Relaxed structures from a DFT study of interstitial Hf near the interface of monoclinic HfO2(001) on amorphous SiO2

They can include metastable forms and reference structures, such as a clean host or a free molecule. Learned potentials proposed many of the starting structures, and made any amorphous part.

A periodic cell (Hf51O178Si39, charge -2), relaxed in r2SCAN:
268
Lattice="11.4649 0 0 0.1224 11.5557 0 0 0 26.6217" pbc="T T T"
O 10.367 1.903 0.11
O 1.173 6.653 0.123
O 7.866 8.902 0.117
O 6.057 4.159 0.317
O 7.588 0.286 0.461
O 9.633 5.26 0.5
O 3.877 11.263 0.501
O 2.834 2.379 0.627
O 5.495 7.066 0.604
O 0.585 9.154 0.566
Hf 3.612 6.684 0.822
Hf 5.842 11.471 0.884
Hf 10.026 9.007 0.98
Hf 0.903 2.209 1.065
Hf 7.698 4.451 1.213
Hf 9.178 0.8 1.402
Hf 4.593 3.123 1.358
Hf 2.449 10.08 1.409
Hf 0.139 5.526 1.542
O 1.215 0.286 1.692
Hf 6.831 7.959 1.67
O 8.273 2.666 1.833
O 3.666 4.925 1.861
O 10.606 7.289 1.969
O 5.936 9.734 1.961
O 5.487 1.407 2.374
O 7.748 6.144 2.417
O 10.134 10.669 2.397
O 0.939 3.736 2.49
O 3.325 8.263 2.528
O 10.845 1.706 2.717
O 8.625 8.638 2.721
O 1.613 6.234 2.832
O 6.335 4.011 2.852
O 3.803 10.877 2.963
O 8.083 0.504 3.25
O 10.323 5.06 3.211
O 1.252 9.702 3.232
O 3.591 2.831 3.297
O 5.866 7.512 3.45
Hf 0.376 11.513 3.584
Hf 7.153 2.286 3.691
Hf 2.624 4.606 3.687
Hf 9.512 6.921 3.68
Hf 4.82 9.305 3.757
Hf 3.96 1.003 4.063
Hf 10.889 3.296 4.094
Hf 1.788 7.925 4.053
Hf 8.668 10.276 4.082
Hf 6.316 5.658 4.158
O 1.927 0.777 4.423
O 8.875 2.984 4.511
O 4.331 5.348 4.522
O 11.228 7.542 4.539
O 6.663 9.96 4.503
O 10.555 10.53 5.026
O 5.868 1.283 5.051
O 1.309 3.594 5.089
O 8.22 5.892 5.099
O 3.646 8.208 5.163
O 11.145 1.448 5.342
O 6.615 3.742 5.403
O 2.066 6.04 5.416
O 8.955 8.355 5.377
O 4.4 10.68 5.424
O 10.509 4.362 5.939
O 1.374 8.95 5.899
O 8.291 11.293 5.916
O 3.594 1.994 5.954
O 5.964 6.586 6.056
Hf 1.58 1.715 6.28
Hf 8.504 4.026 6.325
Hf 10.868 8.6 6.307
Hf 6.295 10.928 6.306
Hf 3.929 6.331 6.366
Hf 9.917 0.392 6.683
Hf 5.325 2.717 6.713
Hf 3.107 9.619 6.735
Hf 0.773 5.038 6.755
Hf 7.711 7.322 6.771
O 2.133 11.415 7.048
O 8.985 2.214 7.141
O 6.743 9.104 7.136
O 4.377 4.507 7.154
O 11.319 6.833 7.223
O 10.888 10.258 7.637
O 6.221 1.028 7.675
O 1.657 3.341 7.713
O 8.586 5.634 7.762
O 4.013 7.938 7.778
O 0.106 1.274 7.957
O 7.028 3.605 7.999
O 2.451 5.903 8.045
O 9.36 8.174 8.041
O 4.796 10.493 7.972
O 8.829 0.057 8.521
O 2 9.271 8.51
O 4.293 2.412 8.565
O 11.153 4.687 8.621
O 6.675 7.009 8.693
Hf 7.921 1.852 8.896
Hf 5.68 8.784 8.948
Hf 1.094 11.091 8.867
Hf 3.33 4.19 8.967
Hf 10.241 6.498 9.052
Hf 4.718 0.575 9.288
Hf 9.385 9.813 9.343
Hf 0.17 2.879 9.363
Hf 7.115 5.18 9.417
Hf 2.505 7.534 9.44
O 2.716 0.223 9.681
O 7.405 9.509 9.751
O 9.647 2.423 9.876
O 5.101 4.883 9.865
O 0.534 7.094 9.917
O 11.26 10.102 10.205
O 6.602 0.812 10.265
O 2.033 3.149 10.309
O 8.972 5.366 10.404
O 4.43 7.713 10.404
O 0.467 0.969 10.546
O 7.332 3.278 10.536
O 5.153 10.21 10.538
O 2.828 5.585 10.639
O 9.693 7.899 10.741
O 4.329 1.593 11.091
O 2.116 8.841 11.107
O 8.978 10.941 11.147
O 11.264 3.856 11.264
Hf 2.322 1.194 11.524
O 6.723 6.105 11.537
Hf 9.222 3.615 11.579
Hf 4.72 5.909 11.619
Hf 7.07 10.441 11.614
Hf 0.12 8.247 11.696
Hf 6.145 2.176 11.792
Hf 10.759 11.521 11.826
Hf 3.85 9.462 11.904
Hf 1.567 4.573 12.022
Hf 8.422 7.011 12.365
O 7.543 8.745 12.397
O 3.039 11.142 12.385
O 5.019 3.838 12.492
O 1.466 6.888 12.577
O 11.032 9.831 12.722
O 9.653 1.639 12.806
O 7.221 0.652 12.896
O 2.548 2.874 12.852
O 4.011 7.731 13.029
O 0.705 0.67 13.148
O 7.616 3.064 13.057
O 9.369 4.925 13.092
O 5.468 10.488 13.117
O 10.49 7.071 13.181
O 3.296 5.401 13.274
Si 4.008 3.083 13.537
O 4.785 1.582 13.631
Si 8.262 1.697 13.647
Si 2.72 6.891 13.592
O 0.499 4.78 13.663
Si 10.606 5.579 13.926
Si 5.038 0.034 14.258
O 1.617 9.845 14.281
O 8.06 6.909 14.363
Si 0.846 11.309 14.465
O 3.89 3.526 15.045
O 2.296 7.414 15.077
O 3.943 11.033 15.13
O 10.799 11.055 15.055
O 8.218 1.679 15.276
O 6.15 0.246 15.407
O 10.415 5.394 15.531
Si 1.604 8.809 15.539
O 8.948 9.139 15.476
O 1.531 0.436 15.723
Si 8.227 7.688 15.741
O 11.51 8.656 15.927
Si 10.334 9.788 15.965
Si 6.9 1.401 16.23
Si 2.898 11.138 16.338
O 6.011 2.761 16.414
O 6.79 7.89 16.438
Si 4.617 3.607 16.467
O 2.415 9.615 16.71
O 4.794 5.187 16.75
O 9.065 6.962 16.96
Si 10.271 5.897 17.051
O 3.544 3 17.5
O 0.177 6.602 17.548
O 10.17 10.31 17.47
O 3.402 0.343 17.611
O 4.58 7.744 17.633
O 7.213 0.821 17.706
Si 6.087 8.357 17.799
Si 4.221 6.18 17.902
O 6.315 9.947 17.876
O 2.64 6.027 18.089
O 10.017 4.736 18.194
Si 3.109 1.741 18.397
O 1.53 1.786 18.72
Si 7.027 11.128 18.725
Si 1.225 6.395 18.75
Si 10.052 10.606 19.037
O 4.984 5.69 19.237
O 6.61 7.755 19.225
O 10.754 0.402 19.349
O 8.466 10.731 19.379
O 1.335 7.738 19.623
O 4.051 1.827 19.692
Si 10.718 4.431 19.656
O 0.693 5.179 19.673
Si 0.358 1.516 19.811
O 10.964 2.868 19.942
O 10.737 9.404 19.884
O 5.949 11.448 19.875
Si 6.119 6.466 20.082
O 7.399 5.523 20.295
O 1.78 10.178 20.399
Si 0.717 8.947 20.478
Si 4.831 0.844 20.718
O 9.835 4.982 20.892
O 1.106 1.049 21.185
O 3.601 0.073 21.47
Si 8.353 5.046 21.513
O 5.412 6.799 21.51
Si 2.139 11.289 21.535
O 5.841 1.703 21.624
O 7.869 3.561 21.996
O 5.364 4.195 21.965
O 0.56 8.531 22.031
Si 6.386 3.009 22.394
Si 5.024 5.649 22.595
O 8.249 6.161 22.699
O 1.674 10.681 22.984
O 3.518 5.619 23.113
Si 0.736 9.371 23.415
O 5.95 5.827 23.904
O 10.766 9.89 23.894
O 6.386 2.638 23.971
Si 7.365 6.562 24.022
O 4.424 0.801 24.186
O 1.611 4.449 24.229
Si 4.639 10.476 24.167
O 9.927 0.757 24.321
O 7.122 8.124 24.28
O 10.817 3.145 24.397
Si 3.166 4.783 24.483
O 8.28 10.373 24.484
O 3.972 3.368 24.566
O 1.264 8.363 24.555
O 10.759 5.652 24.739
Si 5.059 2.178 24.8
Si 9.789 10.789 24.804
Si 0.228 4.367 25.006
Si 10.85 1.744 25.172
O 8.128 5.945 25.309
Si 7.264 9.404 25.274
O 0.93 1.354 25.483
Hf 2.756 0.405 25.604
O 5.896 10.232 25.629
O 3.482 5.655 25.766
Si 9.664 6.213 25.783
O 10.018 7.747 26.001
Si 1.381 8.161 26.16
O 5.287 1.789 26.357
O 10.046 10.732 26.402
O 0.504 4.081 26.598
O 2.92 8.466 26.61

A periodic cell (Hf51O178Si39, charge -2), relaxed in r2SCAN:
268
Lattice="11.4649 0 0 0.1224 11.5557 0 0 0 26.6217" pbc="T T T"
O 2.761 8.527 0.022
O 10.569 1.936 0.117
O 7.854 8.926 0.108
O 3.445 11.339 0.07
O 0.588 4.119 0.252
O 6.237 4.228 0.39
O 2.896 2.334 0.534
O 9.598 5.39 0.466
O 0.538 9.36 0.531
O 5.299 7.058 0.638
O 7.491 0.163 0.775
Hf 5.701 11.403 0.787
Hf 3.439 6.753 0.974
Hf 9.91 9.084 1.02
Hf 0.844 2.3 1.272
Hf 7.848 4.494 1.309
Hf 9.191 0.82 1.431
Hf 4.811 3.208 1.456
Hf 2.402 10.118 1.518
Hf 6.751 7.936 1.612
Hf 11.502 5.566 1.655
O 1.209 0.322 1.764
O 8.336 2.67 1.832
O 3.679 4.9 1.783
O 5.814 9.67 1.873
O 10.566 7.391 1.989
O 5.499 1.437 2.424
O 10.148 10.7 2.43
O 7.724 6.192 2.459
O 3.282 8.351 2.5
O 10.826 1.754 2.744
O 0.909 3.787 2.676
O 1.707 6.312 2.672
O 8.529 8.702 2.7
O 3.869 10.979 2.746
O 6.332 4.003 2.876
O 10.252 5.103 3.22
O 8.202 0.583 3.341
O 3.573 2.867 3.266
O 1.283 9.76 3.263
O 5.838 7.551 3.433
Hf 0.235 0.01 3.659
Hf 7.167 2.282 3.745
Hf 2.622 4.632 3.702
Hf 9.444 7.014 3.718
Hf 4.832 9.343 3.738
Hf 3.985 1.045 4.058
Hf 1.783 7.942 4.118
Hf 8.669 10.307 4.117
Hf 10.875 3.336 4.211
Hf 6.32 5.694 4.202
O 1.953 0.796 4.412
O 6.644 10.043 4.443
O 8.87 3.042 4.53
O 4.326 5.383 4.485
O 11.218 7.579 4.516
O 5.883 1.306 5.071
O 8.239 5.907 5.131
O 3.683 8.216 5.147
O 10.572 10.556 5.058
O 1.34 3.625 5.155
O 11.162 1.477 5.348
O 8.936 8.408 5.349
O 4.376 10.73 5.343
O 6.613 3.77 5.412
O 2.033 6.079 5.351
O 3.611 2.015 5.935
O 1.375 8.925 5.92
O 10.508 4.375 5.98
O 8.287 11.264 5.96
O 5.953 6.579 6.055
Hf 1.608 1.737 6.309
Hf 10.85 8.611 6.329
Hf 6.277 10.949 6.31
Hf 8.483 4.05 6.38
Hf 3.916 6.351 6.365
Hf 9.915 0.409 6.729
Hf 5.335 2.746 6.746
Hf 3.116 9.639 6.729
Hf 0.789 5.057 6.803
Hf 7.704 7.335 6.795
O 2.131 11.423 7.027
O 8.961 2.214 7.127
O 4.351 4.516 7.132
O 6.717 9.111 7.094
O 11.313 6.84 7.215
O 6.218 1.026 7.679
O 1.665 3.339 7.739
O 10.896 10.254 7.651
O 8.587 5.643 7.793
O 4.017 7.944 7.763
O 4.781 10.505 7.932
O 0.112 1.281 7.953
O 7.006 3.615 7.995
O 2.443 5.915 8.02
O 9.351 8.184 8.02
O 2.021 9.291 8.502
O 8.868 0.085 8.553
O 4.292 2.424 8.563
O 11.175 4.707 8.637
O 6.682 7.031 8.679
Hf 7.91 1.868 8.927
Hf 5.678 8.786 8.939
Hf 1.097 11.096 8.874
Hf 3.333 4.202 8.983
Hf 10.237 6.505 9.069
Hf 4.726 0.58 9.296
Hf 0.182 2.887 9.391
Hf 2.507 7.545 9.442
Hf 9.396 9.81 9.354
Hf 7.136 5.193 9.463
O 2.718 0.233 9.666
O 7.406 9.53 9.714
O 9.648 2.485 9.836
O 5.092 4.92 9.841
O 0.538 7.124 9.902
O 11.28 10.106 10.212
O 6.61 0.787 10.263
O 2.062 3.144 10.324
O 4.435 7.727 10.394
O 0.466 0.972 10.546
O 7.282 3.313 10.525
O 9.016 5.397 10.465
O 5.152 10.212 10.52
O 2.809 5.609 10.629
O 9.705 7.93 10.726
O 4.34 1.578 11.087
O 2.122 8.834 11.105
O 8.987 10.915 11.155
O 11.275 3.819 11.285
Hf 2.331 1.188 11.521
O 6.724 6.079 11.513
Hf 9.208 3.576 11.584
Hf 4.714 5.89 11.613
Hf 7.076 10.421 11.608
Hf 0.13 8.239 11.699
Hf 6.172 2.15 11.8
Hf 10.767 11.511 11.83
Hf 3.865 9.445 11.896
Hf 1.572 4.559 12.029
Hf 8.437 6.967 12.327
O 7.531 8.701 12.347
O 3.044 11.124 12.371
O 5.036 3.828 12.489
O 1.464 6.887 12.588
O 11.041 9.82 12.729
O 9.664 1.614 12.819
O 7.241 0.604 12.916
O 2.559 2.85 12.854
O 4.013 7.714 13.024
O 0.71 0.648 13.149
O 7.606 3.034 13.099
O 9.374 4.88 13.108
O 5.471 10.457 13.115
O 10.483 7.04 13.169
O 3.295 5.384 13.271
Si 4.025 3.057 13.52
O 4.804 1.556 13.622
Si 2.724 6.874 13.591
Si 8.269 1.663 13.657
O 0.514 4.769 13.678
Si 10.607 5.549 13.924
Si 5.043 0.011 14.249
O 8.031 6.856 14.326
O 1.619 9.817 14.281
Si 0.837 11.277 14.457
O 3.898 3.483 15.034
O 2.308 7.389 15.085
O 3.938 11.02 15.119
O 10.792 11.022 15.054
O 8.227 1.633 15.292
O 6.14 0.215 15.416
O 8.949 9.079 15.406
O 10.416 5.376 15.537
Si 1.605 8.781 15.537
O 1.515 0.406 15.719
Si 8.205 7.645 15.692
O 11.511 8.627 15.928
Si 10.315 9.739 15.93
Si 6.903 1.367 16.23
Si 2.887 11.113 16.321
O 6.022 2.736 16.422
Si 4.626 3.578 16.448
O 6.765 7.877 16.385
O 4.776 5.166 16.714
O 2.416 9.59 16.708
O 9.024 6.93 16.937
Si 10.236 5.873 17.053
O 10.077 10.239 17.435
O 3.559 2.987 17.497
O 3.369 0.327 17.601
O 0.135 6.582 17.573
O 4.576 7.697 17.648
O 7.2 0.778 17.711
Si 6.093 8.296 17.772
Si 4.196 6.131 17.881
O 6.321 9.882 17.908
O 2.615 5.992 18.09
O 9.963 4.723 18.21
Si 3.059 1.731 18.36
O 1.479 1.827 18.653
Si 7.023 11.087 18.727
Si 1.193 6.337 18.757
Si 10.037 10.579 18.993
O 10.74 0.381 19.244
O 4.972 5.595 19.199
O 6.651 7.635 19.166
O 8.46 10.704 19.4
O 3.951 1.774 19.692
Si 10.671 4.384 19.664
O 0.658 5.107 19.659
O 1.312 7.651 19.674
Si 0.334 1.486 19.755
O 10.776 9.406 19.837
O 10.893 2.811 19.926
O 5.926 11.415 19.867
Si 6.108 6.378 20.029
O 7.342 5.409 20.354
O 1.876 10.053 20.434
Si 0.72 8.908 20.469
Si 4.801 0.83 20.678
O 9.793 4.94 20.916
O 1.11 0.912 21.068
O 5.355 6.781 21.423
O 3.656 0.025 21.535
O 5.83 1.762 21.492
Si 2.18 11.228 21.529
Si 8.331 5.025 21.58
O 0.447 8.541 22.028
O 7.875 3.544 22.138
O 5.409 4.213 22.172
Si 6.385 2.945 22.423
Si 5.039 5.729 22.608
O 8.177 6.199 22.712
Si 0.988 3.711 22.963
O 1.694 10.632 22.979
O 3.546 5.63 23.183
Si 0.663 9.411 23.375
O 6.313 2.273 23.908
O 5.872 6.175 23.908
O 10.73 9.959 23.935
Si 7.345 6.79 24.003
O 7.202 8.388 24.162
O 10.202 0.86 24.376
O 11.333 3.194 24.417
O 2.248 3.733 24.388
O 1.216 8.44 24.549
Si 3.462 4.78 24.585
O 10.452 5.802 24.59
O 8.283 10.636 24.565
O 3.754 1.449 24.658
Si 9.83 10.941 24.846
Si 5.108 2.319 24.977
O 4.716 3.889 24.999
Hf 0.742 5.1 25.101
Si 11.186 1.814 25.21
Si 7.279 9.578 25.295
O 7.978 6.239 25.386
O 1.216 1.19 25.621
O 2.967 5.786 25.733
O 5.921 10.327 25.698
Si 9.558 6.386 25.76
Si 2.832 1.159 25.976
O 10.02 7.901 26.006
Si 1.221 8.27 26.159
O 5.438 1.811 26.475
O 10.001 10.867 26.459
O 0.862 6.743 26.611

A periodic cell (Hf51O178Si39, charge -1, net moment 1 μB), relaxed in r2SCAN:
268
Lattice="11.4649 0 0 0.1224 11.5557 0 0 0 26.6217" pbc="T T T"
O 2.914 8.513 0.005
O 10.396 1.879 0.107
O 1.184 6.671 0.138
O 7.857 8.909 0.117
O 6.057 4.073 0.289
O 7.563 0.304 0.461
O 9.632 5.255 0.513
O 0.597 9.207 0.535
O 3.835 11.205 0.536
O 2.818 2.331 0.632
O 5.475 7.042 0.631
Hf 3.583 6.686 0.837
Hf 5.827 11.443 0.879
Hf 10.017 9.006 0.981
Hf 0.873 2.193 1.094
Hf 7.686 4.439 1.202
Hf 9.168 0.793 1.395
Hf 4.582 3.107 1.359
Hf 0.137 5.525 1.55
Hf 2.453 10.044 1.491
O 1.211 0.26 1.706
Hf 6.824 7.946 1.669
O 8.288 2.67 1.826
O 3.655 4.905 1.837
O 10.627 7.304 1.974
O 5.927 9.725 1.965
O 5.475 1.393 2.354
O 7.743 6.135 2.41
O 10.129 10.667 2.395
O 0.935 3.728 2.496
O 3.31 8.271 2.535
O 10.845 1.701 2.717
O 8.622 8.633 2.714
O 6.325 4.003 2.835
O 1.63 6.228 2.828
O 3.795 10.857 2.991
O 8.079 0.501 3.241
O 10.332 5.067 3.214
O 3.59 2.824 3.294
O 1.246 9.692 3.254
O 5.868 7.508 3.454
Hf 0.363 11.515 3.604
Hf 7.154 2.284 3.689
Hf 2.624 4.595 3.694
Hf 9.511 6.923 3.682
Hf 4.835 9.296 3.784
Hf 3.957 0.999 4.074
Hf 10.886 3.299 4.105
Hf 1.781 7.906 4.083
Hf 8.667 10.274 4.084
Hf 6.317 5.647 4.159
O 1.924 0.774 4.423
O 8.873 2.982 4.506
O 4.329 5.346 4.513
O 11.228 7.53 4.548
O 6.666 9.957 4.504
O 5.867 1.284 5.042
O 10.553 10.524 5.027
O 1.31 3.593 5.09
O 8.222 5.892 5.093
O 3.644 8.204 5.165
O 11.144 1.443 5.339
O 6.614 3.743 5.396
O 2.067 6.039 5.417
O 8.956 8.352 5.373
O 4.408 10.675 5.435
O 10.508 4.357 5.938
O 1.372 8.941 5.91
O 8.291 11.294 5.909
O 3.593 1.989 5.951
O 5.964 6.581 6.052
Hf 1.579 1.71 6.288
Hf 8.501 4.024 6.33
Hf 10.863 8.595 6.32
Hf 6.298 10.925 6.319
Hf 3.932 6.324 6.375
Hf 9.914 0.389 6.69
Hf 5.325 2.715 6.715
Hf 3.106 9.616 6.748
Hf 0.772 5.034 6.765
Hf 7.71 7.318 6.775
O 2.134 11.412 7.049
O 8.985 2.212 7.14
O 6.744 9.101 7.135
O 4.378 4.503 7.152
O 11.32 6.83 7.228
O 10.887 10.254 7.637
O 6.221 1.026 7.672
O 1.656 3.333 7.712
O 8.584 5.63 7.756
O 4.013 7.931 7.779
O 0.105 1.269 7.955
O 7.028 3.601 7.998
O 2.452 5.896 8.047
O 9.361 8.17 8.04
O 4.796 10.487 7.977
O 8.822 0.051 8.516
O 2.001 9.268 8.516
O 4.293 2.409 8.561
O 11.152 4.682 8.618
O 6.674 7.005 8.69
Hf 7.921 1.848 8.9
Hf 1.093 11.088 8.874
Hf 3.33 4.186 8.973
Hf 5.679 8.782 8.957
Hf 10.24 6.494 9.059
Hf 4.713 0.573 9.294
Hf 0.168 2.875 9.366
Hf 7.108 5.178 9.419
Hf 9.383 9.809 9.351
Hf 2.504 7.53 9.451
O 2.713 0.223 9.681
O 7.402 9.506 9.753
O 9.646 2.413 9.876
O 5.101 4.876 9.867
O 0.534 7.081 9.923
O 11.26 10.1 10.206
O 6.599 0.815 10.265
O 2.029 3.151 10.307
O 8.967 5.356 10.391
O 4.434 7.709 10.404
O 0.465 0.968 10.546
O 7.337 3.271 10.535
O 5.151 10.208 10.542
O 2.832 5.58 10.644
O 9.691 7.894 10.739
O 4.325 1.595 11.089
O 2.118 8.833 11.112
O 8.976 10.94 11.145
O 11.261 3.858 11.259
Hf 2.318 1.192 11.53
O 6.722 6.103 11.533
Hf 9.221 3.614 11.58
Hf 4.718 5.908 11.63
Hf 7.068 10.443 11.619
Hf 0.119 8.241 11.704
Hf 6.139 2.178 11.795
Hf 10.758 11.519 11.831
Hf 3.852 9.459 11.912
Hf 1.563 4.575 12.03
Hf 8.415 7.015 12.378
O 7.539 8.748 12.4
O 3.038 11.139 12.381
O 5.014 3.84 12.49
O 1.466 6.879 12.581
O 11.028 9.825 12.72
O 9.652 1.644 12.798
O 2.544 2.878 12.85
O 7.22 0.658 12.89
O 7.617 3.066 13.047
O 4.015 7.717 13.023
O 0.708 0.669 13.144
O 9.362 4.93 13.083
O 5.466 10.493 13.117
O 10.487 7.069 13.182
O 3.293 5.394 13.278
Si 4.003 3.087 13.543
O 4.783 1.585 13.626
Si 8.263 1.701 13.646
Si 2.721 6.886 13.598
O 0.487 4.774 13.661
Si 10.596 5.576 13.93
Si 5.04 0.039 14.263
O 1.621 9.848 14.28
O 8.06 6.91 14.366
Si 0.852 11.313 14.469
O 3.885 3.526 15.049
O 10.802 11.058 15.049
O 2.302 7.42 15.078
O 3.945 11.038 15.132
O 8.221 1.687 15.272
O 6.157 0.255 15.402
O 10.398 5.382 15.529
Si 1.609 8.816 15.543
O 8.956 9.139 15.466
O 1.536 0.443 15.722
Si 8.233 7.693 15.745
O 11.516 8.661 15.929
Si 10.337 9.791 15.962
Si 6.904 1.411 16.229
Si 2.901 11.147 16.343
O 6.013 2.77 16.406
O 6.796 7.9 16.435
Si 4.62 3.615 16.469
O 4.801 5.196 16.743
O 2.418 9.623 16.712
O 9.073 6.967 16.96
Si 10.271 5.891 17.051
O 3.55 3.013 17.506
O 0.191 6.581 17.527
O 10.168 10.317 17.464
O 3.405 0.356 17.613
O 4.585 7.754 17.628
O 7.218 0.834 17.704
Si 6.089 8.374 17.791
Si 4.234 6.189 17.898
O 6.313 9.964 17.862
O 2.655 6.028 18.091
O 10.013 4.737 18.201
Si 3.107 1.754 18.398
O 1.528 1.796 18.718
Si 1.232 6.384 18.738
Si 7.029 11.138 18.718
Si 10.05 10.609 19.033
O 5.008 5.703 19.23
O 6.619 7.781 19.219
O 10.756 0.401 19.348
O 8.464 10.736 19.374
O 1.323 7.73 19.61
O 4.045 1.839 19.698
Si 10.725 4.429 19.656
O 0.704 5.167 19.662
Si 0.358 1.517 19.809
O 10.729 9.402 19.88
O 5.951 11.457 19.868
O 10.961 2.866 19.952
Si 6.137 6.489 20.072
O 7.421 5.555 20.299
O 1.775 10.165 20.389
Si 0.708 8.938 20.463
Si 4.828 0.847 20.709
O 9.854 4.993 20.899
O 1.11 1.041 21.18
O 3.605 0.056 21.453
Si 8.37 5.061 21.51
O 5.428 6.817 21.504
Si 2.141 11.278 21.519
O 5.839 1.706 21.622
O 7.874 3.572 21.975
O 5.361 4.204 21.953
O 0.548 8.514 22.02
Si 6.393 3.022 22.363
Si 5.032 5.664 22.576
O 8.265 6.158 22.717
O 1.675 10.662 22.967
O 3.524 5.645 23.094
Si 0.734 9.361 23.392
O 5.951 5.826 23.896
O 10.769 9.868 23.908
O 6.4 2.666 23.954
Si 7.364 6.561 24.024
O 4.357 0.893 24.1
O 1.618 4.487 24.239
Si 4.602 10.493 24.18
O 9.962 0.742 24.319
O 7.114 8.124 24.282
O 10.868 3.12 24.4
Si 3.169 4.839 24.474
O 8.275 10.379 24.478
O 3.972 3.42 24.599
O 1.29 8.392 24.559
Si 5.064 2.227 24.755
O 10.746 5.633 24.753
Si 9.79 10.78 24.798
Si 0.238 4.365 25.016
Si 10.894 1.718 25.169
O 8.113 5.952 25.33
Si 7.261 9.407 25.267
O 0.971 1.313 25.498
Hf 2.884 0.572 25.629
O 5.89 10.243 25.618
O 3.48 5.724 25.749
Si 9.655 6.205 25.794
O 10.021 7.739 26.012
Si 1.382 8.171 26.159
O 5.177 1.721 26.302
O 10.025 10.731 26.402
O 0.516 4.076 26.61
